Relaxed structures: amorphous Si67H20N7C6 at 2.205 g/cm³

A learned potential made each cell by melting and quenching, and DFT then relaxed it at 0 K.

A cell of the glass, at a fixed density (C7H24N8Si79), relaxed in r2SCAN+rVV10:
118
Lattice="12.2467 0 0 0 12.2467 0 0 0 12.2467" pbc="T T T"
Si 1.09 11.198 0.022
Si 10.766 6.141 0.056
Si 9.521 11.651 0.299
Si 3.388 4.078 0.427
Si 11.155 8.404 0.358
Si 7.417 8.433 0.601
Si 2.434 0.66 0.844
Si 1.818 5.64 1.129
Si 6.897 6.113 1.276
Si 4.448 7.761 1.327
Si 9.322 9.538 1.269
Si 3.915 11.137 1.274
Si 6.372 1.348 1.404
Si 8.409 2.536 1.632
Si 11.787 2.93 1.569
Si 0.648 9.332 1.601
Si 5.7 9.674 1.68
Si 5.195 3.358 1.763
Si 10.27 1.123 1.947
H 0.896 4.902 2.041
Si 10.685 4.969 2.196
N 5.415 6.527 2.157
Si 2.307 7.68 2.167
Si 1.503 1.999 2.468
Si 8.349 4.694 2.53
H 9.353 9.437 2.759
H 0.081 9.736 2.923
H 6.023 9.687 3.122
Si 3.63 2.538 3.282
Si 2.791 11.12 3.4
Si 6.465 0.454 3.56
H 7.37 11.529 3.735
Si 5.205 6.196 3.855
Si 0.996 0.328 3.991
H 10.496 10.911 3.988
Si 10.883 0.096 4.112
Si 6.671 4.338 4.102
Si 11.795 5.753 4.152
H 2.816 9.863 4.185
Si 4.25 0.46 4.336
Si 3.045 7.114 4.349
H 11.547 7.222 4.331
H 7.036 9.319 4.822
Si 7.085 2.235 4.939
Si 3.017 3.65 5.202
H 3.269 8.282 5.247
H 5.29 9.375 5.161
Si 1.637 5.531 5.309
Si 6.818 6.085 5.607
C 6.284 9.517 5.584
Si 1.668 1.808 5.705
Si 10.399 4.748 5.699
H 8.999 9.088 5.827
Si 9.106 2.815 5.927
H 6.389 10.544 5.945
H 2.376 10.663 6.033
H 8.755 10.821 6.076
H 10.374 10.1 6.243
C 4.186 0.689 6.27
H 0.645 10.952 6.3
Si 10.321 0.931 6.37
H 6.418 8.825 6.416
C 9.305 9.947 6.431
Si 5.492 2.057 6.617
C 4.328 3.523 6.595
Si 8.907 6.282 6.672
H 4.49 11.989 6.736
C 1.61 10.795 6.799
N 2.883 1.153 6.915
Si 5.275 5.07 7.059
H 3.575 6.901 7.076
H 4.164 9.713 7.115
Si 12.2 1.966 7.261
H 1.53 9.845 7.333
Si 0.913 5.826 7.624
Si 11.539 4.185 7.744
Si 8.72 4.224 7.79
C 4.077 6.272 7.818
Si 0.024 7.97 7.783
Si 3.224 2.882 7.976
Si 2.034 12.171 7.954
Si 9.037 9.526 8.24
N 0.658 0.828 8.445
Si 10.082 7.456 8.357
H 4.674 6.93 8.461
H 11.096 10.646 8.462
Si 4.474 9.836 8.564
Si 9.644 0.31 8.689
Si 6.682 4.315 8.746
Si 2.865 5.204 8.802
Si 6.198 1.998 8.893
C 10.145 4.296 9.042
Si 6.835 9.981 9.092
N 10.26 10.817 9.05
Si 7.389 0.05 9.503
Si 3.588 11.726 9.617
N 10.603 1.363 9.74
Si 4.113 1.726 9.802
Si 0.055 0.961 10.043
Si 7.509 6.12 10.002
Si 0.512 7.998 10.04
Si 9.778 5.894 10.068
Si 2.97 8.582 10.08
Si 10.164 2.981 10.341
Si 6.69 8.218 10.666
N 0.912 2.229 10.842
Si 4.291 5.087 10.833
Si 10.937 10.652 10.778
N 0.059 11.7 10.897
N 11.544 9.021 10.968
Si 4.545 7.368 11.257
Si 0.642 5.787 11.351
Si 2.572 2.235 11.47
Si 12.142 3.486 11.53
Si 3.04 10.417 11.463
Si 8.195 2.892 11.59
Si 6.573 4.706 11.597
Si 7.607 0.607 11.754

A cell of the glass, at a fixed density (C7H22N8Si76), relaxed in r2SCAN+rVV10:
113
Lattice="12.1006 0 0 0 12.1006 0 0 0 12.1006" pbc="T T T"
Si 7.409 3.676 0.083
Si 3.874 7.776 0.096
Si 12.047 9.157 0.442
Si 9.991 1.819 0.469
Si 3.296 2.558 0.632
Si 7.232 6.011 0.678
Si 4.62 11.024 0.653
C 9.231 6.458 0.827
Si 8.083 10.261 0.823
Si 6.784 1.641 1.092
Si 1.335 1.427 1.183
N 11.786 4.503 1.166
Si 10.012 4.74 1.178
Si 2.249 6.985 1.583
Si 10.014 9.091 1.56
Si 2.495 11.491 1.562
N 6.707 7.123 1.938
N 9.38 7.472 1.912
Si 1.705 9.343 2.042
Si 5.037 7.644 2.165
Si 0.23 3.269 2.356
H 9.566 4.327 2.53
Si 3.839 3.387 2.769
Si 10.478 1.952 2.877
Si 3.845 5.801 2.941
Si 6.902 10.289 2.941
Si 8.021 7.436 3.029
Si 6.949 0.705 3.281
H 7.817 5.136 3.445
H 11.499 6.222 3.415
Si 0.712 6.902 3.51
Si 4.673 9.685 3.464
Si 10.806 10.036 3.494
Si 3.481 11.8 3.582
N 7.806 8.984 3.799
Si 11.445 0.075 3.931
Si 4.873 1.565 3.993
Si 1.842 3.633 4.075
Si 0.676 9.109 4.116
C 8.046 5.946 4.162
H 10.162 5.427 4.289
Si 8.702 1.728 4.494
H 5.944 6.357 4.579
Si 2.357 5.835 4.719
Si 1.524 0.001 4.857
C 9.287 5.542 4.927
Si 9.123 9.381 4.854
C 6.853 6.047 5.101
H 9.121 4.583 5.428
H 6.637 5.081 5.575
H 9.475 8.142 5.578
H 9.535 6.272 5.698
Si 3.953 9.155 5.69
Si 9.804 12.094 5.686
H 11.566 4.431 5.845
Si 1.883 2.078 5.856
H 7.036 6.78 5.895
N 8.752 10.687 5.924
Si 1.716 10.055 6.144
Si 4.199 2.008 6.207
H 4.883 6.128 6.369
Si 3.617 6.898 6.392
H 6.552 1.637 6.542
Si 7.817 2.431 6.583
H 4.683 3.328 6.722
H 11.306 8.1 6.788
H 7.591 8.581 6.754
C 11.484 4.573 6.927
H 0.807 6.181 7.017
H 10.61 5.197 7.122
Si 7.632 10.027 7.116
Si 5.307 10.359 7.217
H 11.276 3.599 7.377
H 1.522 4.607 7.369
C 0.622 5.22 7.502
Si 0.085 9.004 7.594
Si 10.886 0.517 7.712
H 9.118 7.081 7.769
Si 4.433 0.336 7.853
Si 0.832 1.606 7.913
Si 2.215 11.759 8.157
Si 7.75 4.09 8.27
Si 9.083 1.733 8.456
H 0.499 5.406 8.572
Si 3.377 7.017 8.696
Si 8.316 6.294 8.753
Si 10.914 10.59 8.869
N 9.208 3.369 9.023
Si 4.906 8.865 9.002
Si 8.609 10.337 9.194
Si 1.336 8.07 9.338
Si 5.614 1.205 9.745
Si 7.816 0.342 9.822
Si 6.682 7.641 9.779
Si 6.099 3.533 9.869
Si 4.198 5.017 9.923
Si 0.653 2.772 10.017
Si 1.943 10.293 9.967
N 9.327 5.815 10.113
Si 9.912 4.179 10.342
N 11.654 4.117 10.398
Si 12.035 10.919 10.94
Si 8.215 8.905 10.97
Si 3.97 9.756 10.962
Si 2.464 3.952 11.089
Si 9.757 7.105 11.204
Si 0.021 7.278 11.159
Si 5.466 6.386 11.274
Si 11.985 1.101 11.514
Si 0.42 4.987 11.713
Si 4.908 1.056 11.972
C 9.318 3.546 12.005
Si 8.321 0.316 12.085

A cell of the glass, at a fixed density (C7H24N8Si79), relaxed in r2SCAN+rVV10:
118
Lattice="12.2467 0 0 0 12.2467 0 0 0 12.2467" pbc="T T T"
Si 9.65 2.854 0.28
Si 3.894 5.248 0.251
C 7.115 10.657 0.393
Si 6.643 2.425 0.453
Si 0.381 4.907 0.691
Si 2.82 8.941 0.849
H 6.609 9.749 0.752
Si 2.163 0.532 0.945
Si 8.878 10.759 0.977
Si 9.44 8.525 1.216
N 8.236 2.484 1.274
Si 7.842 6.853 1.44
Si 0.729 8.358 1.475
Si 11.467 3.213 1.705
H 6.583 7.488 1.938
H 3.723 9.003 2.029
H 4.713 11.111 2.026
Si 11.175 11.944 2.233
Si 3.961 0.115 2.317
Si 0.511 1.404 2.428
Si 5.392 1.911 2.357
Si 1.165 6.28 2.422
Si 3.417 5.584 2.483
C 9.232 11.903 2.459
Si 8.396 1.357 2.598
H 4.277 6.659 3.034
Si 12.182 9.929 2.956
N 6.781 1.253 3.2
Si 8.668 5.531 3.243
Si 3.839 3.494 3.447
Si 10.125 8.963 3.395
Si 10.042 3.639 3.528
H 4.77 9.296 3.743
H 6.636 10.52 3.675
N 9.407 2.042 3.813
H 5.879 6.953 4.05
H 7.471 5.229 4.095
Si 9.004 10.95 4.073
Si 1.813 2.144 4.319
H 6.963 8.296 4.381
Si 0.158 6.14 4.518
Si 10.141 6.944 4.464
C 7.172 10.982 4.513
Si 3.534 0.395 4.602
Si 6.604 0.504 4.744
C 6.04 7.809 4.708
C 4.855 8.756 4.691
H 3.913 8.217 4.83
Si 0.878 9.792 5.041
N 5.023 0.91 5.329
N 9.951 11.836 5.289
Si 9.392 1.257 5.372
H 7.023 10.359 5.397
Si 0.692 4.051 5.459
Si 4.733 4.283 5.466
H 4.917 9.504 5.489
H 6.208 7.417 5.713
N 7.731 1.217 5.826
Si 10.664 3.902 5.772
Si 1.397 7.561 5.885
Si 2.374 11.224 5.977
Si 11.388 11.162 6.097
Si 0.801 0.667 6.184
N 10.194 2.333 6.423
Si 6.991 4.665 6.485
Si 3.265 5.944 6.507
H 8.032 8.188 6.454
Si 4.88 2.179 6.565
Si 9.402 7.618 6.581
H 5.996 11.259 6.814
Si 7.113 2.357 6.973
Si 9.22 5.376 7.05
N 4.449 6.806 7.481
Si 10.742 9.322 7.491
Si 1.549 4.337 7.659
Si 0.272 7.821 7.944
C 6.218 11.259 7.878
Si 1.641 1.902 8.013
Si 2.991 10.381 8.038
Si 10.29 2.405 8.148
H 7.108 11.867 8.054
Si 5.758 5.785 8.184
H 6.445 10.226 8.175
H 7.668 1.919 8.271
H 11.575 3.152 8.436
Si 3.797 8.16 8.419
Si 3.917 1.818 8.645
Si 4.684 11.814 8.834
Si 8.954 4.1 9.026
Si 0.106 5.804 9.013
H 7.497 3.819 9.234
H 8.041 7.957 9.153
Si 10.708 0.501 9.288
Si 9.982 10.516 9.291
Si 4.792 4.021 9.448
Si 2.63 5.001 9.673
Si 2.036 7.318 9.684
H 6.641 1.093 9.786
Si 6.901 7.207 9.763
Si 0.762 0.825 9.869
H 8.635 10.353 9.906
Si 1.499 10.804 9.9
Si 5.093 8.568 10.321
Si 11.689 10.013 10.764
Si 4.887 10.877 10.933
Si 7.192 0.781 11.126
Si 9.557 0.981 11.206
Si 9.458 4.773 11.169
Si 11.431 5.964 11.217
Si 2.452 1.75 11.252
Si 5.809 4.301 11.587
Si 7.499 5.903 11.596
Si 3.491 7.38 11.569
Si 2.098 3.986 11.698
C 6.482 11.423 11.729
Si 2.736 10.885 11.896
Si 11.332 8.134 12.086
Si 10.826 11.582 12.234

A cell of the glass, at a fixed density (C7H23N9Si78), relaxed in r2SCAN+rVV10:
117
Lattice="12.2214 0 0 0 12.2214 0 0 0 12.2214" pbc="T T T"
N 6.95 2.137 0.178
H 4.471 10.327 0.152
N 10.988 11.338 0.195
Si 10.706 0.884 0.41
N 0.401 9.114 0.352
Si 0.318 2.44 0.572
Si 12.022 4.697 0.603
Si 6.809 10.131 0.566
Si 5.989 0.796 0.727
Si 7.932 5.05 0.665
C 0.652 7.883 0.911
N 1.505 11.627 1.03
Si 9.088 7.016 1.098
H 9.947 9.253 1.146
Si 0.091 10.672 1.146
H 6.066 7.934 1.233
Si 8.03 2.84 1.383
N 6.848 11.662 1.404
C 3.387 1.057 1.524
Si 4.259 5.378 1.478
H 4.017 6.849 1.494
N 4.752 1.528 1.721
C 6.476 8.762 1.821
Si 10.69 5.798 2.146
Si 1.987 2.252 2.227
Si 6.329 4.785 2.394
H 5.644 9.185 2.406
Si 2.57 11.814 2.436
Si 9.827 0.988 2.593
Si 0.139 7.318 2.619
H 3.37 10.569 2.721
N 11.86 10.524 2.805
Si 7.913 11.887 2.801
Si 2.747 4.36 2.923
Si 7.832 8.08 2.895
Si 5.406 2.605 2.962
Si 11.482 12.003 3.738
Si 12.018 9.17 3.894
Si 7.053 1.459 3.96
Si 9.736 4.862 4.048
Si 1.353 5.875 3.954
Si 1.294 0.805 4.058
Si 7.533 6.053 4.092
Si 9.1 2.609 4.167
H 3.157 7.433 4.318
Si 8.217 10.014 4.309
H 4.771 8.667 4.575
Si 4.114 3.581 4.658
H 1.056 9.352 4.681
C 2.552 6.848 5.015
Si 11.926 4.725 5.176
Si 10.221 9.405 5.387
H 5.017 10.204 5.392
C 4.584 9.207 5.507
Si 0.575 2.563 5.587
H 3.215 6.207 5.599
H 3.503 9.326 5.629
H 2.047 7.538 5.696
Si 6.003 0.659 5.836
Si 11.013 11.498 6.136
Si 1.846 11.807 6.151
Si 6.666 6.395 6.283
Si 2.809 2.626 6.352
Si 7.338 11.062 6.366
Si 9.017 2.504 6.527
Si 5.404 4.411 6.531
Si 3.852 0.533 6.713
Si 5.323 8.283 6.996
Si 6.7 2.519 7.117
Si 9.088 0.205 7.183
Si 0.195 0.965 7.183
Si 0.537 10.138 7.254
Si 12.001 5.383 7.391
Si 9.924 8.169 7.358
H 2.71 5.499 7.536
Si 8.525 6.313 7.679
Si 12.213 7.777 7.744
Si 9.865 4.356 7.756
H 4.228 7.625 7.774
Si 3.453 4.245 7.881
Si 6.235 10.109 8.258
Si 4.693 11.969 8.754
Si 10.04 9.781 9.057
Si 6.228 1.559 9.222
Si 8.271 0.396 9.415
Si 12.09 0.924 9.498
Si 0.713 10.957 9.485
Si 0.782 5.338 9.564
Si 1.545 7.581 9.609
Si 7.68 6.972 9.756
Si 7.959 10.368 9.908
Si 9.584 3.746 9.985
Si 2.592 3.893 10.082
Si 2.964 11.212 10.2
H 4.68 8.425 10.29
H 3.216 9.768 10.406
Si 10.009 1.513 10.472
Si 7.599 4.771 10.575
H 4.853 5.723 10.731
Si 1.493 1.984 10.825
Si 11.051 5.292 10.811
N 10.535 8.942 10.773
Si 0.15 9.056 10.77
H 5.345 10.591 10.892
Si 6.169 3.033 11.048
Si 9.689 7.264 11.01
C 4.982 8.492 11.34
H 5.836 7.818 11.445
Si 4.361 4.525 11.486
N 8.184 10.107 11.683
H 5.253 0.298 11.767
C 5.293 9.932 11.763
H 4.16 8.083 11.935
H 2.68 6.442 11.981
Si 2.57 0.308 12.113
Si 1.197 6.461 12.072
Si 9.858 10.015 12.103

A cell of the glass, at a fixed density (C7H24N8Si79), relaxed in r2SCAN+rVV10:
118
Lattice="12.2467 0 0 0 12.2467 0 0 0 12.2467" pbc="T T T"
Si 8.309 6.921 0.023
H 11.639 2.222 0.134
Si 10.753 3.423 0.1
Si 3.571 1.559 0.226
Si 5.468 4.712 0.207
Si 4.24 8.089 0.183
Si 5.333 10.163 0.394
Si 12.183 9.945 0.504
C 2.425 0.08 0.647
Si 10.702 7.171 0.582
Si 10.567 11.699 0.684
Si 1.548 6.111 0.789
Si 3.218 4.427 0.858
Si 8.698 2.542 0.978
H 0.652 1.259 1.198
Si 8.942 10.072 1.179
Si 11.598 5.179 1.378
Si 3.478 11.021 1.514
N 4.65 1.946 1.575
C 1.408 0.635 1.679
Si 7.059 4.128 1.848
Si 5.595 0.437 1.854
Si 6.852 10.345 2.127
Si 8.163 6.115 2.226
H 0.888 12.091 2.234
Si 11.809 8.431 2.291
Si 3.419 8.758 2.273
Si 9.932 1.06 2.436
H 1.913 1.269 2.422
N 3.356 4.163 2.604
N 4.275 11.896 2.748
Si 1.676 7.272 2.818
Si 4.491 2.906 3.017
Si 9.846 9.413 3.209
Si 10.116 5.162 3.378
C 6.191 3.59 3.472
Si 5.408 9.126 3.569
Si 6.677 7.172 3.732
Si 2.493 5.185 3.783
Si 7.047 12.173 3.809
H 1.235 4.445 4.05
Si 9.339 11.596 4.014
Si 9.672 2.834 4.081
Si 3.795 0.185 4.305
Si 7.318 2.3 4.299
N 3.992 1.917 4.371
H 0.103 11.202 4.368
H 1.418 10.006 4.502
H 2.375 12.128 4.584
Si 6.061 5.109 4.678
Si 8.535 8.201 4.723
C 0.572 10.461 5.02
Si 5.433 11.011 5.182
H 12.092 9.689 5.279
Si 9.822 6.375 5.444
H 0.004 4.182 5.543
Si 3.937 5.05 5.728
H 0.513 1.173 5.913
Si 3.598 2.709 5.895
H 0.926 10.946 5.931
H 2.158 2.475 6.128
H 1.834 7.901 6.103
Si 7.821 5.403 6.187
H 0.536 5.762 6.17
Si 10.296 2.008 6.266
C 0.369 4.713 6.421
Si 9.752 11.819 6.363
C 12.093 1.715 6.614
Si 7.019 1.877 6.592
H 2.951 9.181 6.646
H 1.295 4.253 6.757
Si 7.889 9.129 6.776
C 2.141 8.513 6.954
H 11.875 4.625 7.216
H 1.295 9.101 7.308
H 2.277 0.398 7.447
Si 6.17 10.612 7.355
Si 4.946 1.94 7.631
Si 7.117 7.126 7.596
Si 10.661 7.2 7.588
Si 10.053 9.56 7.62
Si 7.846 0.001 7.653
Si 7.722 3.765 7.728
N 0.194 1.967 7.826
H 2.492 7.871 7.763
Si 3.95 5.637 8.108
Si 1.469 1.057 8.523
Si 9.767 2.913 8.458
Si 5.533 3.948 8.639
H 0.491 10.434 8.915
Si 8.834 7.107 9.097
Si 5.367 7.224 9.113
Si 5.006 9.566 9.223
Si 11.957 6.165 9.336
H 3.527 11.862 9.293
Si 3.987 1.015 9.549
Si 8.992 0.972 9.5
N 2.539 1.986 9.525
Si 2.034 5.454 9.549
Si 0.466 11.661 9.78
Si 10.2 9.622 9.982
Si 10.571 4.353 10.174
H 0.504 2.979 10.641
Si 1.96 3.248 10.575
Si 8.49 5.327 10.56
Si 10.556 11.89 10.598
Si 6.606 3.816 10.675
Si 6.574 10.469 10.712
Si 3.136 9.369 10.768
Si 1.838 7.355 10.981
Si 11.749 8.114 10.965
N 4.606 1.07 11.148
Si 7.733 1.853 11.225
Si 8.405 9.086 11.339
Si 5.875 6.775 11.477
Si 6.094 0.321 11.707
Si 1.695 11.067 11.662
N 2.705 3.027 12.141

A cell of the glass, at a fixed density (C7H24N8Si80), relaxed in r2SCAN+rVV10:
119
Lattice="12.2935 0 0 0 12.2935 0 0 0 12.2935" pbc="T T T"
Si 2.185 6.717 0.427
Si 0.902 8.644 0.354
Si 4.165 0.683 0.621
Si 10.341 5.151 0.745
Si 7.808 12.286 0.672
Si 4.527 3.101 0.829
Si 11.098 7.541 0.849
Si 8.594 2.11 0.961
Si 7.054 8.663 1.276
Si 9.401 10.728 1.32
Si 0.978 3.5 1.422
Si 2.042 0.198 1.463
Si 6.788 3.395 1.474
Si 8.085 5.354 1.643
Si 6.103 6.635 1.613
Si 11.076 12.265 1.736
Si 5.892 12.145 1.904
Si 1.794 10.181 1.959
Si 2.971 4.047 2.432
Si 5.68 9.973 2.53
Si 11.329 3.976 2.565
Si 10.161 1.903 2.71
Si 2.029 6.276 2.715
Si 8.778 9.102 2.873
Si 11.042 8.416 3.063
Si 12.097 10.586 3.095
Si 3.565 9.734 3.345
Si 6.568 2.695 3.61
Si 1.879 0.892 3.77
Si 8.828 5.76 3.86
Si 5.407 6.412 3.977
Si 5.773 0.573 4.098
Si 0.243 6.91 4.25
Si 3.378 7.565 4.151
Si 2.705 3.072 4.436
Si 7.113 9.688 4.4
Si 3.614 11.829 4.51
Si 12.228 12.188 4.834
Si 8.074 3.826 4.897
Si 10.976 5.247 4.883
Si 10.327 1.411 4.971
Si 5.543 4.26 5.008
N 4.097 3.448 5.477
Si 6.354 7.823 5.574
Si 7.098 11.652 5.63
Si 9.092 7.149 5.83
Si 1.851 7.779 5.939
Si 11.317 3.241 6.035
N 9.817 8.692 5.99
H 9.329 9.578 5.974
Si 1.319 3.382 6.211
C 6.923 4.041 6.374
N 10.251 6.03 6.387
H 5.21 8.241 6.444
Si 8.675 0.806 6.525
N 7.539 7.011 6.559
H 10.632 8.732 6.596
H 1.546 4.714 6.835
H 2.154 6.636 6.835
Si 3.376 11.382 6.767
N 2.371 2.212 7.033
Si 4.051 2.656 7.001
N 5.37 1.526 7.083
Si 0.156 11.66 7.147
Si 6.922 2.373 7.294
Si 5.506 12.073 7.298
Si 7.136 5.551 7.451
H 4.651 5.765 7.53
Si 1.861 9.793 7.477
N 10.622 3.649 7.586
Si 1.977 0.69 7.761
Si 10.196 5.3 7.956
Si 10.396 0.323 8.087
H 4.299 3.602 8.101
H 0.149 7.466 8.053
C 5.493 5.873 8.223
H 0.988 5.938 8.336
H 6.773 8.659 8.338
H 5.479 6.901 8.571
C 8.474 5.363 8.725
H 2.091 4.25 8.765
C 0.33 6.676 8.79
Si 10.821 2.509 8.856
C 7.035 2.634 9.136
H 5.291 5.227 9.085
C 11.309 6.076 9.239
H 8.623 7.516 9.229
H 12.211 2.53 9.423
H 6.024 2.945 9.446
H 3.47 7.146 9.352
Si 5.921 11.469 9.48
H 7.222 1.666 9.62
H 0.872 7.139 9.626
Si 6.114 9.14 9.583
C 8.341 6.567 9.697
H 10.737 6.865 9.74
Si 8.245 3.859 9.79
Si 10.958 9.69 9.856
Si 2.668 10.008 9.935
Si 2.338 1.221 10.01
H 11.483 5.313 10.014
N 9.773 3.097 10.113
Si 2.338 3.605 10.068
H 7.31 6.665 10.059
Si 10.01 11.787 10.209
Si 4.104 8.148 10.258
H 8.958 6.448 10.594
Si 4 12.033 10.658
Si 7.783 11.524 10.835
Si 0.618 10.251 10.978
H 7.746 4.336 11.116
Si 3.892 4.536 11.434
Si 7.624 9.243 11.393
Si 0.978 0.236 11.642
Si 11.123 0.855 11.84
Si 10.202 3.03 11.8
Si 1.226 4.727 11.766
Si 9.913 9.115 11.859
Si 4.44 6.703 12.152
